Relaxed surfaces of BrSc6C6Ta3S2 (P-3m1)

Miller indices refer to the conventional cell with roughly a = 3.3 Å, c = 26.2 Å. A slab's termination, or an adsorbate's site, needn't be the most stable one. Unless it was free, the lattice is the bulk crystal's, which may come from another functional.

A (0001) slab (2 Br, 12 C, 4 S, 12 Sc and 6 Ta atoms), relaxed in r2SCAN:
36
Lattice="3.309 0 0 0 5.7313 0 0 0 41.158" pbc="T T F"
Br 0 0.052 7.594
Sc 0 1.893 9.618
Sc 1.654 4.791 9.582
C 1.654 0.947 10.764
C 0 3.824 10.761
Ta 1.654 2.876 12.045
Ta 0 5.713 12.049
C 0 1.911 13.282
C 1.654 4.773 13.291
Sc 1.654 0.954 14.523
Sc 0 3.818 14.527
S 0 0 16.307
S 1.654 2.864 16.308
Sc 1.654 0.954 18.079
Sc 0 3.82 18.079
C 0 1.911 19.328
C 1.654 4.777 19.328
Ta 0 0 20.579
Ta 1.654 2.866 20.579
C 1.654 0.955 21.83
C 0 3.82 21.83
Sc 0 1.912 23.079
Sc 1.654 4.777 23.079
S 0 0.002 24.85
S 1.654 2.866 24.851
Sc 0 1.912 26.635
Sc 1.654 4.779 26.631
C 1.654 0.955 27.876
C 0 3.824 27.867
Ta 1.654 2.884 29.109
Ta 0 5.721 29.113
C 0 1.918 30.394
C 1.654 4.773 30.397
Sc 1.654 0.973 31.54
Sc 0 3.806 31.576
Br 1.654 2.814 33.564

A (10-10) slab (4 Br, 24 C, 8 S, 24 Sc and 12 Ta atoms), relaxed in r2SCAN with the first 36 atoms held:
72
Lattice="3.309 0 0 0 26.258 0 0 0 29.2283" pbc="T T F"
C 1.654 3.306 12.226
Sc 1.654 7.07 12.226
Sc 1.654 10.628 12.226
C 1.654 14.381 12.226
C 1.654 20.422 12.226
Sc 1.654 24.065 12.226
Br 0 0 13.181
Ta 0 4.596 13.181
S 0 8.856 13.181
Ta 0 13.129 13.181
S 0 17.402 13.181
Ta 0 21.662 13.181
Sc 1.654 2.193 14.137
C 1.654 5.836 14.137
C 1.654 11.877 14.137
Sc 1.654 15.63 14.137
Sc 1.654 19.188 14.137
C 1.654 22.952 14.137
C 0 3.306 15.092
Sc 0 7.07 15.092
Sc 0 10.628 15.092
C 0 14.381 15.092
C 0 20.422 15.092
Sc 0 24.065 15.092
Br 1.654 0 16.047
Ta 1.654 4.596 16.047
S 1.654 8.856 16.047
Ta 1.654 13.129 16.047
S 1.654 17.402 16.047
Ta 1.654 21.662 16.047
Sc 0 2.193 17.002
C 0 5.836 17.002
C 0 11.877 17.002
Sc 0 15.63 17.002
Sc 0 19.188 17.002
C 0 22.952 17.002
S 0 17.397 7.329
Sc 1.654 2.646 8.353
Sc 1.654 15.653 8.449
Sc 1.654 19.143 8.452
C 0 3.54 9.381
C 0 20.391 9.448
C 0 14.413 9.451
Br 1.654 0.332 9.792
S 1.654 17.399 10.3
Ta 1.654 13.227 10.524
Ta 1.654 21.557 10.512
Ta 1.654 4.593 10.584
Sc 0 2.14 11.175
C 0 5.863 11.299
C 0 11.914 11.278
Sc 0 15.675 11.31
Sc 0 19.132 11.318
C 0 22.891 11.286
C 1.654 3.367 17.942
Sc 1.654 7.126 17.91
Sc 1.654 10.583 17.918
C 1.654 20.395 17.929
C 1.654 14.344 17.951
Sc 1.654 24.118 18.053
Ta 0 21.665 18.644
Ta 0 4.701 18.716
Ta 0 13.031 18.704
S 0 8.859 18.929
Br 0 25.926 19.436
C 1.654 5.867 19.78
C 1.654 11.845 19.777
C 1.654 22.718 19.847
Sc 0 7.115 20.776
Sc 0 10.605 20.78
Sc 0 23.612 20.876
S 1.654 8.861 21.899

A (01-11) slab (4 Br, 24 C, 8 S, 24 Sc and 12 Ta atoms), relaxed in r2SCAN with the first 41 atoms held:
72
Lattice="3.309 0 0 -1.6545 26.4139 0 0 0 30.071" pbc="T T F"
C 0 12.222 11.848
C 1.654 20.82 11.87
Br 1.654 0.311 12.187
C 0 6.216 12.503
C 1.654 14.814 12.526
Ta 0 22.156 12.685
Sc 0 2.595 12.898
Sc 1.654 11.083 12.933
S 0 17.921 13.148
Sc 1.654 7.546 13.319
C 1.654 23.542 13.495
Ta 0 13.673 13.611
C 1.654 3.805 13.727
Sc 1.654 19.8 13.903
S 0 9.425 14.075
Sc 1.654 16.263 14.289
Sc 0 24.752 14.324
Ta 0 5.19 14.537
C 1.654 12.533 14.696
C 0 21.13 14.719
Br 0 0.622 15.035
C 1.654 6.527 15.352
C 0 15.125 15.375
Ta 1.654 22.467 15.534
Sc 1.654 2.906 15.747
Sc 0 11.394 15.782
S 1.654 18.232 15.996
Sc 0 7.857 16.168
C 0 23.853 16.344
Ta 1.654 13.984 16.46
C 0 4.116 16.576
Sc 0 20.111 16.752
S 1.654 9.736 16.923
Sc 0 16.574 17.138
Sc 1.654 25.062 17.173
Ta 1.654 5.501 17.386
C 0 12.844 17.545
C 1.654 21.441 17.568
Br 1.654 0.933 17.884
C 0 6.838 18.201
C 1.654 15.436 18.223
S 0 17.243 7.328
Sc 1.654 19.103 8.247
Sc 1.654 15.644 8.634
Br 0 0.898 8.659
C 0 20.449 9.102
C 0 14.523 9.77
Sc 1.654 2.558 9.978
Ta 1.654 21.722 10.021
S 1.654 17.589 10.282
C 0 23.142 10.615
C 0 3.641 10.915
Ta 1.654 13.466 10.963
Sc 0 19.422 11.108
Sc 1.654 24.408 11.351
Sc 0 15.991 11.475
Ta 1.654 4.87 11.935
Ta 0 22.775 18.123
Sc 1.654 11.667 18.596
Sc 0 3.251 18.695
Sc 1.654 8.233 18.963
Ta 0 14.191 19.108
C 1.654 23.993 19.19
C 1.654 4.509 19.453
S 0 10.067 19.788
Ta 0 5.932 20.049
Sc 0 24.933 20.179
C 1.654 13.134 20.302
C 1.654 7.202 20.969
Sc 0 12.012 21.436
Sc 0 8.553 21.823
S 1.654 10.409 22.742

A (10-11) slab (4 Br, 24 C, 8 S, 24 Sc and 12 Ta atoms), relaxed in r2SCAN with the first 41 atoms held:
72
Lattice="3.309 0 0 1.6545 26.4139 0 0 0 29.6174" pbc="T T F"
Sc 1.654 6.51 11.777
Sc 3.309 15.123 11.757
Br 1.654 25.792 11.96
Sc 3.309 18.66 12.143
Sc 1.654 10.047 12.163
Ta 3.309 3.947 12.459
C 1.654 13.777 12.571
C 3.309 22.402 12.551
S 3.309 8.182 12.921
Sc 1.654 1.455 13.148
C 1.654 19.783 13.226
Ta 3.309 12.43 13.384
C 1.654 5.076 13.543
Sc 1.654 23.404 13.621
S 3.309 16.678 13.848
C 3.309 2.458 14.218
C 1.654 11.082 14.198
Ta 3.309 20.912 14.31
Sc 3.309 6.199 14.626
Sc 1.654 14.812 14.605
Br 3.309 25.481 14.809
Sc 3.309 9.736 15.012
Sc 1.654 18.349 14.991
Ta 1.654 3.636 15.307
C 3.309 13.467 15.419
C 1.654 22.091 15.4
S 1.654 7.871 15.769
Sc 3.309 1.144 15.996
C 3.309 19.472 16.075
Ta 1.654 12.119 16.233
C 3.309 4.765 16.391
Sc 3.309 23.093 16.47
S 1.654 16.367 16.697
C 3.309 10.771 17.047
C 1.654 2.147 17.067
Ta 1.654 20.602 17.159
Sc 1.654 5.888 17.475
Sc 3.309 14.502 17.454
Br 1.654 25.17 17.657
Sc 3.309 18.039 17.84
Sc 1.654 9.425 17.861
Sc 1.654 2.537 7.451
S 3.309 17.321 8.022
Br 1.654 0.135 8.544
C 3.309 3.298 8.587
Sc 1.654 15.456 8.94
Sc 1.654 18.943 9.322
C 3.309 14.096 9.79
Ta 1.654 4.217 9.883
Sc 3.309 1.659 10.225
C 3.309 20.097 10.445
C 3.309 5.4 10.726
Ta 1.654 12.799 10.747
S 1.654 16.996 10.973
C 1.654 2.755 11.362
C 3.309 11.421 11.355
Ta 1.654 21.137 11.646
Ta 3.309 3.412 17.971
C 3.309 21.797 18.244
C 1.654 13.128 18.262
S 3.309 7.554 18.644
Ta 3.309 11.749 18.871
C 1.654 19.154 18.887
C 1.654 4.453 19.172
Sc 1.654 22.916 19.365
Ta 3.309 20.349 19.736
C 1.654 10.453 19.826
Sc 3.309 5.605 20.295
Sc 3.309 9.092 20.678
C 1.654 21.273 21.008
S 1.654 7.23 21.596
Sc 3.309 22.201 22.038

A (01-12) slab (4 Br, 24 C, 8 S, 24 Sc and 12 Ta atoms), relaxed in r2SCAN with the first 42 atoms held:
72
Lattice="3.309 0 0 0 26.8762 0 0 0 30.7213" pbc="T T F"
Ta 0 22.386 12.141
C 0 3.638 12.322
C 0 12.419 12.361
C 1.654 15.068 12.761
C 1.654 23.85 12.799
Ta 1.654 5.101 12.981
S 0 18.224 13.049
Sc 0 25.141 13.495
C 0 6.517 13.649
Sc 1.654 11.402 13.561
Sc 1.654 20.173 13.602
Br 1.654 0.611 13.961
Ta 0 14.049 13.961
Sc 1.654 7.926 14.32
C 0 21.582 14.272
Sc 0 2.958 14.426
Sc 1.654 16.697 14.361
S 0 9.874 14.872
Ta 1.654 22.997 14.941
C 1.654 4.249 15.122
C 1.654 13.03 15.161
C 0 15.679 15.56
C 0 24.461 15.599
Ta 0 5.712 15.78
S 1.654 18.835 15.849
Sc 1.654 25.752 16.295
C 1.654 7.128 16.449
Sc 0 12.013 16.361
Sc 0 20.784 16.402
Br 0 1.222 16.761
Ta 1.654 14.66 16.761
Sc 0 8.537 17.119
C 1.654 22.193 17.072
Sc 1.654 3.569 17.226
Sc 0 17.308 17.16
S 1.654 10.485 17.672
Ta 0 23.608 17.741
C 0 4.86 17.922
C 0 13.641 17.961
C 1.654 16.29 18.36
C 1.654 25.072 18.399
Ta 1.654 6.323 18.58
S 0 16.925 7.331
Sc 1.654 18.87 8.053
Sc 1.654 15.471 8.801
C 0 20.297 8.762
Ta 1.654 21.655 9.554
C 0 14.48 10.049
C 0 23.139 9.981
S 1.654 17.576 10.232
Br 0 0.059 10.647
Sc 1.654 24.477 10.594
Sc 0 19.482 10.866
Ta 1.654 13.56 11.35
C 1.654 20.92 11.481
Sc 0 16.123 11.591
Sc 1.654 2.39 11.688
Sc 0 26.319 19.033
Sc 1.654 12.586 19.13
C 0 7.79 19.241
Ta 0 15.149 19.371
Sc 1.654 9.228 19.855
Br 1.654 1.774 20.074
Sc 0 4.233 20.127
S 0 11.134 20.489
C 1.654 5.571 20.74
C 1.654 14.229 20.672
Ta 0 7.054 21.168
Sc 0 13.238 21.92
C 1.654 8.412 21.959
Sc 0 9.839 22.669
S 1.654 11.784 23.39

A (01-12) slab (6 Br, 36 C, 12 S, 36 Sc and 18 Ta atoms), relaxed in r2SCAN with the first 42 atoms held:
108
Lattice="3.309 0 0 0 26.8762 0 0 0 36.3208" pbc="T T F"
Ta 1.654 22.997 14.941
C 1.654 4.249 15.122
C 1.654 13.03 15.161
C 0 15.679 15.56
C 0 24.461 15.599
Ta 0 5.712 15.78
S 1.654 18.835 15.849
Sc 1.654 25.752 16.295
C 1.654 7.128 16.449
Sc 0 12.013 16.361
Sc 0 20.784 16.402
Br 0 1.222 16.761
Ta 1.654 14.66 16.761
Sc 0 8.537 17.119
C 1.654 22.193 17.072
Sc 1.654 3.569 17.226
Sc 0 17.308 17.16
S 1.654 10.485 17.672
Ta 0 23.608 17.741
C 0 4.86 17.922
C 0 13.641 17.961
C 1.654 16.29 18.36
C 1.654 25.072 18.399
Ta 1.654 6.323 18.58
S 0 19.446 18.649
Sc 0 26.363 19.095
C 0 7.739 19.249
Sc 1.654 12.624 19.16
Sc 1.654 21.395 19.201
Br 1.654 1.833 19.56
Ta 0 15.271 19.56
Sc 1.654 9.148 19.919
C 0 22.804 19.872
Sc 0 4.18 20.026
Sc 1.654 17.919 19.96
S 0 11.096 20.472
Ta 1.654 24.219 20.54
C 1.654 5.471 20.722
C 1.654 14.252 20.76
C 0 16.902 21.16
C 0 25.683 21.199
Ta 0 6.935 21.38
S 0 17.021 7.346
Sc 1.654 18.942 8.089
Sc 1.654 15.571 8.818
C 0 20.352 8.819
Ta 1.654 21.7 9.612
C 0 23.172 10.026
C 0 14.598 10.062
S 1.654 17.651 10.266
Br 0 0.111 10.476
Sc 1.654 24.526 10.595
Sc 0 19.527 10.926
Ta 1.654 13.688 11.358
C 1.654 20.961 11.533
Sc 1.654 2.496 11.598
Sc 0 16.215 11.637
Ta 0 22.424 12.227
C 0 3.674 12.296
C 0 12.573 12.342
C 1.654 15.158 12.801
C 1.654 23.884 12.785
S 0 18.26 13.121
Ta 1.654 5.041 13.221
Sc 1.654 11.528 13.48
Sc 0 25.155 13.461
C 0 6.45 13.638
Br 1.654 0.622 13.709
Sc 1.654 20.198 13.657
Ta 0 14.102 14.044
Sc 1.654 7.842 14.296
C 0 21.589 14.301
Sc 0 2.882 14.447
Sc 1.654 16.722 14.411
S 0 9.835 14.557
S 1.654 20.096 21.764
Sc 1.654 0.173 21.874
Sc 0 13.21 21.909
C 1.654 8.343 22.02
Sc 0 22.089 22.025
Ta 1.654 15.829 22.277
Br 0 2.434 22.612
Sc 0 9.734 22.663
C 1.654 23.482 22.682
Sc 0 18.404 22.841
Sc 1.654 4.777 22.86
Ta 0 24.891 23.1
S 1.654 11.672 23.2
C 0 6.048 23.535
C 0 14.773 23.519
C 1.654 17.359 23.979
C 1.654 26.258 24.025
Ta 1.654 7.508 24.094
Sc 0 0.56 24.723
Sc 1.654 13.717 24.684
C 0 8.971 24.788
Ta 0 16.244 24.963
Sc 1.654 10.405 25.395
Sc 0 5.406 25.726
Br 1.654 2.944 25.845
S 0 12.281 26.055
C 1.654 6.76 26.294
C 1.654 15.334 26.259
Ta 0 8.231 26.709
C 1.654 9.58 27.501
Sc 0 14.36 27.503
Sc 0 10.99 28.232
S 1.654 12.911 28.975
